Relaxed structures: amorphous In46Ga28Zn20Zr6 oxide

A learned potential made each cell by melting and quenching, and DFT then relaxed it at 0 K.

A cell of the glass, with its volume free (Ga11In19O59Zn8Zr3), relaxed in r2SCAN+rVV10:
100
Lattice="10.8324 0 0 0 10.8324 0 0 0 10.8324" pbc="T T T"
In 5.458 10.557 0.03
O 3.465 7.169 0.227
O 10.439 4.349 0.32
O 8.055 5.75 0.438
Ga 8.181 1.35 0.467
O 1.212 9.702 0.459
O 4.839 4.719 0.64
Ga 10.326 9.636 0.982
In 5.486 2.804 1.139
In 9.911 6.619 1.083
Ga 10.731 2.697 1.15
O 1.461 1.706 1.255
In 2.768 5.493 1.271
In 2.937 8.789 1.333
O 9.198 0.13 1.467
O 6.49 1.015 1.453
O 8.878 2.803 1.626
O 4.118 10.44 1.634
In 6.502 5.742 1.828
O 0.85 6.15 2.059
O 9.969 8.548 2.471
O 3.973 2.344 2.709
O 5.323 7.157 2.72
O 6.439 3.764 2.816
O 0.559 3.236 2.938
In 5.182 0.528 3.238
O 3.058 5.072 3.348
O 8.21 5.7 3.285
O 2.524 8.242 3.275
Zr 1.952 1.704 3.384
In 8.783 10.365 3.381
In 8.484 3.443 3.516
O 0.602 0.229 3.64
O 6.798 10.136 3.613
In 0.585 5.109 3.84
Zn 6.241 8.388 3.834
In 4.708 3.802 4.038
In 0.609 8.792 3.979
O 3.311 0.304 4.163
In 3.825 6.846 4.33
O 8.679 1.452 4.447
O 9.813 4.154 4.937
O 0.213 6.876 4.89
O 5.792 1.693 4.996
O 5.658 5.58 5.006
Ga 7.532 6.078 4.963
O 4.679 8.674 5.146
O 9.803 9.808 5.147
Zn 10.495 0.922 5.281
O 1.801 2.371 5.4
O 7.43 7.859 5.359
Ga 3.243 9.814 5.362
Ga 7.369 1.108 5.778
O 1.706 8.957 5.821
O 4.144 3.588 5.982
O 2.768 6.107 6.021
Zn 2.32 4.166 6.397
Zn 4.555 1.73 6.551
O 7.769 5.177 6.605
Zr 1.143 7.09 6.671
In 8.744 8.953 6.685
O 7.108 10.373 6.709
Zn 5.883 8.809 6.76
O 3.322 0.199 6.908
In 9.568 3.665 6.914
In 5.754 4.594 6.948
O 10.692 1.714 7.063
O 7.966 2.294 7.079
Ga 1.783 1.548 7.209
O 0.665 4.96 7.282
O 10.012 7.371 7.532
O 4.351 8.478 7.884
O 5.405 2.727 8.073
O 2.564 2.993 8.125
Zn 8.436 6.29 8.141
O 7.387 7.95 8.221
O 1.557 8.347 8.348
Ga 2.888 9.655 8.295
O 9.565 9.809 8.527
O 1.499 0.395 8.734
Zn 7.047 1.869 8.702
O 4.942 5.42 8.693
Zn 10.3 0.752 8.796
O 9.192 4.605 8.822
Ga 10.675 8.315 9.139
Zr 3.983 3.666 9.42
In 0.566 4.926 9.373
In 4.895 7.367 9.542
Ga 7.833 9.164 9.628
O 7.314 0.204 9.825
O 3.64 9.994 9.957
O 0.231 6.802 10.143
O 9.812 1.84 10.293
O 2.336 4.441 10.349
O 7.192 2.908 10.419
O 4.217 1.916 10.471
In 2.381 0.686 10.636
Ga 8.642 4.075 10.577
O 6.259 8.611 10.59
O 9.295 8.531 10.676

A cell of the glass, with its volume free (Ga12In18O57Zn8Zr2), relaxed in r2SCAN+rVV10:
97
Lattice="10.7138 0 0 0 10.7138 0 0 0 10.7138" pbc="T T T"
Zn 9.198 2.849 0.038
O 5.428 5.401 0.211
O 4.404 7.967 0.321
Zn 4.503 9.887 0.379
O 9.766 4.819 0.537
O 8.641 1.096 0.575
O 7.553 7.933 0.738
In 1.128 3.989 0.852
O 6.262 10.403 0.928
Ga 0.322 8.989 0.975
Ga 4.11 2.233 1.276
In 2.932 6.874 1.25
O 3.427 0.495 1.418
O 10.085 7.52 1.73
Ga 5.791 4.949 1.94
O 0.549 10.631 1.883
O 10.402 2.838 1.953
O 2.837 3.328 1.957
O 1.857 8.338 2.233
O 5.548 3.108 2.264
O 1.519 5.546 2.4
In 9.588 1.005 2.468
In 9.097 4.346 2.607
O 7.405 5.523 2.601
Ga 6.692 9.901 2.643
Zn 8.146 7.513 2.665
O 4.324 5.837 2.823
O 8.515 9.972 2.959
In 2.245 10.215 3.027
O 6.326 8.222 3.248
Ga 2.905 4.624 3.252
Zn 0.461 7.058 3.299
O 5.667 0.499 3.412
O 8.125 2.541 3.641
Ga 6.311 2.22 3.705
O 9.32 7.544 4.3
O 2.926 0.768 4.49
O 9.92 4.391 4.525
In 5.153 7.16 4.51
O 10.144 0.993 4.621
O 3.663 8.663 4.697
O 2.613 3.87 4.851
O 1.439 6.643 4.952
O 0.931 9.558 5.001
In 9.34 9.648 4.952
In 4.714 10.566 5.1
Ga 9.474 2.682 5.16
O 5.508 2.283 5.383
Ga 2.068 8.206 5.643
O 7.353 10.517 5.632
In 0.934 4.774 5.732
O 4.775 5.544 5.719
In 1.312 0.868 5.779
In 8.825 6.7 6.121
O 6.618 7.527 6.219
O 0.513 2.75 6.335
In 4.09 3.592 6.279
Zn 6.916 1.504 6.532
O 7.568 5.096 6.611
O 8.569 2.435 6.766
O 9.288 8.669 6.94
O 4.803 9.909 7.024
Ga 5.956 5.924 7.13
O 3.092 1.804 7.227
O 10.306 5.517 7.194
In 7.123 9.3 7.284
O 2.057 8.099 7.504
O 0.403 0.386 7.72
O 2.381 4.589 7.774
Ga 9.528 1.362 7.996
O 5.302 4.157 8.001
Ga 4.296 0.668 8.105
O 5.949 1.412 8.216
In 8.709 4.455 8.223
In 1.441 2.717 8.312
Zn 1.313 6.137 8.361
Zn 3.791 8.557 8.379
O 8.298 0.151 8.53
O 4.825 6.782 8.481
In 0.211 9.057 8.531
O 10.099 2.886 8.946
O 7.778 6.28 9.144
O 6.482 9.029 9.21
Ga 6.037 2.896 9.266
O 0.139 7.136 9.345
In 3.929 4.879 9.432
O 3.644 10.33 9.398
O 7.639 3.469 9.736
Zr 6.188 7.213 10.161
O 1.716 2.333 10.299
O 4.492 2.794 10.258
O 1.455 9.391 10.267
O 9.612 9.171 10.357
Zr 7.891 10.141 10.413
O 2.285 5.519 10.457
Zn 1.989 0.463 10.611
In 9.288 6.794 10.595

A cell of the glass, with its volume free (Ga11In19O57Zn8Zr2), relaxed in r2SCAN+rVV10:
97
Lattice="10.7471 0 0 0 10.7471 0 0 0 10.7471" pbc="T T T"
Zn 5.665 6.18 0.085
Ga 2.756 4.71 0.248
Ga 8.931 6.358 0.17
O 0.406 9.295 0.322
Ga 6.515 3.288 0.378
O 7.432 5.27 0.425
O 8.396 8.087 0.579
O 8.163 2.299 0.653
O 5.316 1.741 0.784
O 10.582 6.006 0.975
O 7.376 10.272 1.041
In 1.296 7.601 1.072
O 2.718 3.133 1.249
Zn 9.585 9.628 1.367
Ga 1.262 1.938 1.521
O 2.603 6.021 1.521
Zn 3.402 10.184 1.572
O 5.524 4.198 1.682
Ga 6.337 0.748 1.889
In 6.756 8.55 2.004
O 5.61 6.896 2.22
Ga 9.021 2.221 2.333
O 10.742 3.014 2.29
O 9.854 0.493 2.488
O 2.126 0.638 2.479
O 2.671 8.581 2.473
O 5.112 10.237 2.704
In 10.262 4.963 2.782
In 6.945 5.332 2.789
In 4.036 3.4 2.862
O 10.602 8.493 2.916
O 8.692 6.436 2.957
O 8.378 3.818 3.089
In 3.684 6.819 3.143
O 7.406 1.331 3.285
In 1.293 9.811 3.687
O 7.924 9.112 3.868
O 3.245 4.931 4.032
Ga 9.279 7.779 3.997
O 4.902 2.103 4.177
Ga 4.585 0.351 4.29
In 9.045 0.276 4.42
O 6.05 4.621 4.531
O 0.373 4.805 4.669
In 7.054 2.843 4.754
O 4.575 7.432 4.935
O 2.917 10.675 4.988
O 9.149 2.26 5.14
O 1.905 8.213 5.202
O 0.128 10.511 5.41
O 7.231 6.95 5.642
Ga 10.233 3.568 5.746
In 2.198 4.732 5.798
O 9.748 7.487 5.758
In 6.976 8.921 5.846
O 5.313 10.178 5.79
In 5.503 5.845 6.126
Zr 3.637 8.824 6.083
O 8.007 10.708 6.267
In 1.739 0.781 6.502
O 1.163 2.928 6.548
Ga 0.691 7.716 6.462
O 6.559 2.484 6.733
O 9.11 4.657 6.698
O 3.907 4.83 7.057
O 1.459 6.187 7.197
Zn 6.302 0.725 7.32
Zr 8.5 6.551 7.32
In 9.578 10.185 7.525
O 4.431 7.646 7.586
O 2.799 9.852 7.662
O 6.829 5.532 7.848
O 7.89 8.529 7.877
In 7.77 3.604 8.041
O 0.145 8.641 7.955
O 0.544 0.659 8.169
Zn 3.235 6.229 8.441
Zn 4.506 3.659 8.524
O 3.205 2.192 8.695
O 9.568 2.891 8.817
In 1.082 2.707 8.864
O 5.692 10.544 8.867
Zn 0.644 6.271 9.089
O 9.471 6.311 9.132
O 6.199 3.086 9.339
In 4.251 8.905 9.262
O 8.812 0.044 9.385
In 1.378 9.776 9.351
O 1.527 4.6 9.614
O 2.22 7.587 9.699
In 7.34 9.352 9.786
Zn 4.41 1.156 9.854
O 4.223 5.213 9.925
Ga 9.37 1.622 10.126
O 3.248 10.331 10.431
O 5.718 8.126 10.514
O 0.446 1.607 10.64

A cell of the glass, with its volume free (Ga11In19O59Zn8Zr3), relaxed in r2SCAN+rVV10:
100
Lattice="10.8217 0 0 0 10.8217 0 0 0 10.8217" pbc="T T T"
O 8.754 5.925 0.012
O 4.968 2.444 0.138
Ga 3.262 3.133 0.089
O 7.217 0.602 0.25
O 1.923 1.906 0.322
O 4.24 10.168 0.305
In 0.384 9.767 0.469
Ga 6.176 9.887 0.505
O 4.016 7.048 0.622
O 10.068 0.729 0.669
O 10.673 7.818 0.883
O 7.8 8.762 1.088
Zn 2.964 0.548 1.238
O 1.619 5.419 1.212
O 7.482 3.054 1.341
O 10.139 3.626 1.483
In 8.27 4.893 1.786
In 8.546 1.304 1.923
O 3.514 3.56 1.945
In 3.797 5.544 2.024
In 3.694 8.62 2.006
Zr 5.58 2.791 2.144
O 1.906 9.84 2.117
O 5.911 5.054 2.206
O 5.691 9.312 2.335
Ga 0.731 4.352 2.429
O 4.092 1.191 2.717
O 8.533 6.742 2.722
O 6.758 1.233 3.033
In 10.429 7.638 2.952
Zr 7.485 8.4 3.101
O 9.322 9.435 3.28
O 3.364 6.853 3.492
Zn 2.775 2.176 3.66
O 0.188 5.704 3.674
O 1.308 3.324 3.823
O 9.351 1.322 3.978
O 8.079 4.389 4.008
In 5.332 10.802 3.96
O 5.496 3.339 4.139
Ga 6.202 5.117 4.12
Ga 1.914 9.882 4.121
O 6.255 7.122 4.243
O 3.731 9.366 4.185
Zn 7.549 2.474 4.406
O 0.957 8.325 4.399
O 1.672 0.755 4.692
Zn 0.173 2.026 4.823
O 7.227 9.917 4.841
Ga 9.059 10.463 4.833
In 1.857 6.454 4.912
Zn 4.604 7.834 5.17
In 9.679 5.049 5.287
O 9.068 7.265 5.44
O 5.001 0.736 5.822
O 5.812 5.311 5.979
O 7.668 2.077 6.228
O 10.394 3.054 6.434
O 0.536 5.843 6.449
O 3.317 6.883 6.361
In 7.236 6.865 6.357
O 9.848 10.141 6.468
O 2.895 3.752 6.653
Zn 6.755 3.714 6.764
O 5.914 8.491 6.776
O 8.307 4.976 6.853
In 10.309 7.946 6.942
In 6.434 10.586 6.975
In 3.964 1.942 7.132
O 1.297 8.9 7.11
Zn 4.304 5.008 7.243
Ga 8.973 2.077 7.579
In 1.122 4.115 7.585
Ga 2.611 7.865 7.799
O 5.361 3.266 7.994
In 0.678 10.688 8.01
O 2.498 0.883 8.067
O 7.786 0.631 8.262
O 7.425 6.99 8.512
O 5.078 0.539 8.597
Ga 5.612 7.905 8.58
O 3.941 8.822 8.575
O 4.833 6.224 8.694
O 10.341 1.429 8.767
O 9.984 6.94 8.798
In 8.719 5.122 8.876
O 8.172 3.122 9.021
O 1.966 6.812 9.173
Ga 3.525 10.491 9.292
O 0.021 4.303 9.361
In 6.374 2.004 9.481
O 9.743 9.418 9.605
O 2.944 4.367 9.659
Zn 8.761 0.2 9.849
O 6.573 8.948 9.761
O 1.729 10.035 9.818
Ga 3.498 6.112 9.917
Zr 8.457 7.934 10.132
In 0.413 6.184 10.438
In -0.001 2.528 10.562

A cell of the glass, with its volume free (Ga12In18O57Zn8Zr2), relaxed in r2SCAN+rVV10:
97
Lattice="10.7986 0 0 0 10.7986 0 0 0 10.7986" pbc="T T T"
O 5.226 2.248 0.18
O 7.945 2.529 0.219
O 10.172 0.579 0.321
O 7.66 5.291 0.397
O 10.462 6.049 0.551
Ga 1.173 4.912 0.76
O 2.439 6.364 0.753
O 2.828 9.327 0.8
O 5.5 10.195 0.897
Ga 9.188 9.922 1.016
O 10.583 3.34 1.061
In 3.928 3.595 1.114
In 6.593 8.307 1.054
O 0.125 9.119 1.057
O 2.078 1.13 1.423
In 6.631 1.237 1.375
In 8.665 4.032 1.747
Ga 10.316 7.497 1.699
O 8.585 8.008 1.939
In 3.746 10.793 2.116
O 8.093 0.015 2.206
Ga 0.971 2.368 2.174
O 2.027 3.95 2.235
In 2.426 7.834 2.272
O 5.219 1.131 2.972
O 7.718 2.696 3.049
O 4.745 4.003 3.038
O 6.1 7.642 2.978
O 0.594 7.171 3.133
O 8.938 5.318 3.411
Zn 7.863 7.062 3.525
O 2.608 9.659 3.502
O 3.448 6.628 3.621
O 0.21 1.67 3.696
In 8.701 0.987 3.966
Ga 4.912 2.48 4.147
In 2.91 4.634 4.1
Ga 5.152 6.757 4.301
O 9.835 10.103 4.493
In 1.008 10.537 4.597
O 3.13 2.566 4.734
In 7.79 4.043 4.752
O 0.917 4.663 4.776
In 10.464 6.289 4.809
O 6.566 5.757 5.041
O 8.838 7.604 5.175
Zn 3.379 9.088 5.304
O 4.247 0.003 5.631
O 7.538 0.065 5.636
O 9.021 2.454 5.566
In 0.316 2.864 5.568
O 6.109 2.885 5.557
O 4.867 7.931 5.744
O 1.573 8.952 5.93
Ga 8.756 9.38 5.854
O 3.759 5.245 6.022
O 1.174 1.082 6.334
Zn 3.22 1.413 6.317
O 9.097 5.098 6.282
In 5.787 9.98 6.721
In 7.622 6.598 6.792
O 0.537 6.622 7.022
In 7.497 1.784 7.116
In 5.222 4.183 7.086
Zn 2.192 5.507 7.078
O 7.407 8.662 7.159
O 0.94 3.947 7.419
O 9.919 9.43 7.373
Ga 4.55 7.24 7.518
Ga 0.766 8.439 7.489
Ga 10.243 5.182 7.745
Zn 10.793 0.377 7.754
O 3.874 2.622 7.775
O 5.918 6.065 7.844
O 4.464 8.985 8.057
O 6.17 0.579 8.212
O 6.8 3.452 8.238
O 9.151 1.354 8.291
O 3.165 6.467 8.529
O 9.036 6.743 8.592
In 2.122 2.804 8.795
Zn 8.557 8.827 8.758
O 1.131 9.316 9.044
Zn 4.85 1.508 9.207
O 0.758 1.427 9.307
O 9.82 4.254 9.316
O 3.191 0.487 9.724
Zr 9.659 2.215 9.994
In 4.319 9.532 10.005
Zn 6.522 3.916 10.112
Ga 9.039 5.779 10.141
Ga 3.837 6.282 10.283
O 2.273 3.944 10.43
O 8.033 9.242 10.493
O 4.875 4.834 10.573
O 5.054 7.658 10.596
Zr 1.328 10.549 10.611

A cell of the glass, with its volume free (Ga11In19O59Zn8Zr3), relaxed in r2SCAN+rVV10:
100
Lattice="10.8456 0 0 0 10.8456 0 0 0 10.8456" pbc="T T T"
O 2.083 6.874 0.036
O 4.783 5.741 0.197
O 2.86 2.884 0.343
In 1.95 0.794 0.435
O 9.731 8.25 0.406
O 0.086 4.099 0.488
O 0.879 9.751 0.672
O 7.803 5.614 0.862
Ga 4.818 9.938 1.046
In 7.328 1.117 1.126
In 4.7 3.749 1.07
Ga 6.358 6.844 1.368
O 8.943 10.684 1.532
O 8.994 2.607 1.577
Zr 3.389 6.933 1.569
O 3.396 0.009 1.904
In 9.424 4.791 1.934
In 1.586 3.491 2.013
O 4.956 8.213 2
O 6.052 2.533 2.068
O 1.078 1.356 2.266
O 6 10.681 2.45
O 2.673 5.331 2.542
In 9.312 8.543 2.491
O 5.323 5.685 2.659
O 2.189 8.043 2.752
O 10.071 6.636 2.894
O 3.593 3.047 2.974
O 7.367 7.741 2.963
In 1.639 10.112 2.967
In 9.97 1.394 3.107
O 0.049 3.912 3.345
In 4.657 1.235 3.351
Zn 6.034 9.072 3.532
Zn 7.133 3.145 3.596
O 10.412 9.935 3.588
O 8.347 4.661 3.853
O 8.15 1.625 4.077
In 6.841 5.983 4.096
Zr 3.828 4.704 4.183
In 10.32 5.447 4.634
Ga 2.112 7.681 4.589
O 5.678 4.058 4.733
O 3.312 0.881 4.945
O 0.088 1.486 4.942
O 3.693 6.677 4.969
O 1.872 9.451 5.011
O 5.22 9.319 5.209
O 5.816 1.195 5.297
Zn 1.813 1.99 5.453
O 0.999 6.559 5.482
O 2.538 3.845 5.564
In 0.003 10.389 5.7
Ga 7.624 1.18 5.765
O 6.677 6.777 5.939
Zn 5.458 3.068 6.447
In 4.834 7.661 6.407
Zr 4.438 10.828 6.394
O 8.754 10.779 6.379
O 9.531 5.766 6.586
O 10.219 8.787 6.874
O 1.217 0.701 7.165
O 7.28 2.485 7.154
Ga 2.762 4.583 7.244
Ga 7.955 6.453 7.181
O 4.603 4.666 7.322
In 0.302 7.072 7.447
O 3.557 9.204 7.426
O 4.482 1.754 7.659
Ga 8.79 9.582 7.775
O 6.183 10.426 7.792
O 2.117 6.098 8.054
O 7.922 7.972 8.25
Zn 8.394 3.554 8.292
Zn 2.059 10.27 8.306
Zn 0.494 1.94 8.364
O 5.102 7.208 8.438
O 2.06 3.422 8.543
O 7.546 5.306 8.643
In 6.369 1.387 8.913
O 10.184 3.395 8.857
O 1.233 8.639 8.933
In 5.502 5.201 9.123
In 3.136 7.686 9.109
Ga 3.494 2.404 9.247
In 6.044 9.049 9.349
O 10.516 6.468 9.435
O 8.788 10.323 9.417
O 2.943 0.655 9.529
Zn 0.726 4.773 9.575
O 5.17 3.16 9.832
O 7.919 2.275 10.046
In 8.544 6.848 10.118
O 0.013 1.18 10.294
O 4.15 8.887 10.473
O 5.946 0.114 10.64
Ga 9.724 2.648 10.646
Ga 0.618 7.989 10.608
O 6.91 7.946 10.838
Ga 9.946 10.34 10.834
